Relaxed surfaces of LaVO4 (I41/a)

Miller indices refer to the conventional cell with roughly a = 5.3 Å, c = 11.8 Å. A slab's termination, or an adsorbate's site, needn't be the most stable one. Unless it was free, the lattice is the bulk crystal's, which may come from another functional.

A (001) slab (4 La, 16 O and 4 V atoms), relaxed in RPBE:
24
Lattice="5.2748 0 0 0 5.2748 0 0 0 26.634" pbc="T T F"
O 4.466 0.133 7.852
O 0.809 2.504 7.852
V 0 1.319 8.772
La 2.637 3.956 8.835
O 1.322 0.523 9.677
O 3.953 2.114 9.677
O 1.32 3.241 10.868
O 3.955 4.671 10.868
La 2.637 1.319 11.764
V 0 3.956 11.775
O 4.605 2.665 12.711
O 0.67 5.247 12.711
O 1.967 2.665 13.923
O 3.308 5.247 13.923
La 0 1.319 14.87
V 2.637 3.956 14.859
O 3.957 3.241 15.766
O 1.317 4.671 15.766
O 3.959 0.523 16.957
O 1.316 2.114 16.957
La 0 3.956 17.799
V 2.637 1.319 17.862
O 1.829 0.133 18.782
O 3.446 2.504 18.782

A (001) slab with H added as an adsorbate (1 H, 4 La, 16 O and 4 V atoms, net moment 1 μB), relaxed in RPBE with the first 16 atoms held:
25
Lattice="5.2748 0 0 0 5.2748 0 0 0 26.634" pbc="T T F"
O 4.466 0.133 6.602
O 0.809 2.504 6.602
V 0 1.319 7.522
La 2.637 3.956 7.585
O 1.322 0.523 8.427
O 3.953 2.114 8.427
O 1.32 3.241 9.618
O 3.955 4.671 9.618
La 2.637 1.319 10.514
V 0 3.956 10.525
O 4.605 2.665 11.461
O 0.67 5.247 11.461
O 1.967 2.665 12.673
O 3.308 5.247 12.673
La 0 1.319 13.62
V 2.637 3.956 13.609
O 3.964 3.244 14.504
O 1.342 4.697 14.532
O 4.078 0.578 15.772
O 1.347 2.117 15.785
La 5.252 3.99 16.489
V 2.558 1.187 16.65
O 1.882 5.151 17.541
O 3.598 2.451 17.737
H 3.036 2.934 18.367

A (001) slab with H added as an adsorbate (1 H, 4 La, 16 O and 4 V atoms, net moment 1 μB), relaxed in RPBE with the first 16 atoms held:
25
Lattice="5.2748 0 0 0 5.2748 0 0 0 26.634" pbc="T T F"
O 4.466 0.133 6.602
O 0.809 2.504 6.602
V 0 1.319 7.522
La 2.637 3.956 7.585
O 1.322 0.523 8.427
O 3.953 2.114 8.427
O 1.32 3.241 9.618
O 3.955 4.671 9.618
La 2.637 1.319 10.514
V 0 3.956 10.525
O 4.605 2.665 11.461
O 0.67 5.247 11.461
O 1.967 2.665 12.673
O 3.308 5.247 12.673
La 0 1.319 13.62
V 2.637 3.956 13.609
O 3.924 3.268 14.557
O 1.354 4.677 14.552
O 4.322 0.661 15.871
O 1.307 2.106 15.89
H 0.56 1.514 16.177
La 0.106 4.088 16.717
V 2.894 1.383 16.881
O 1.989 0.126 17.638
O 3.71 2.666 17.701
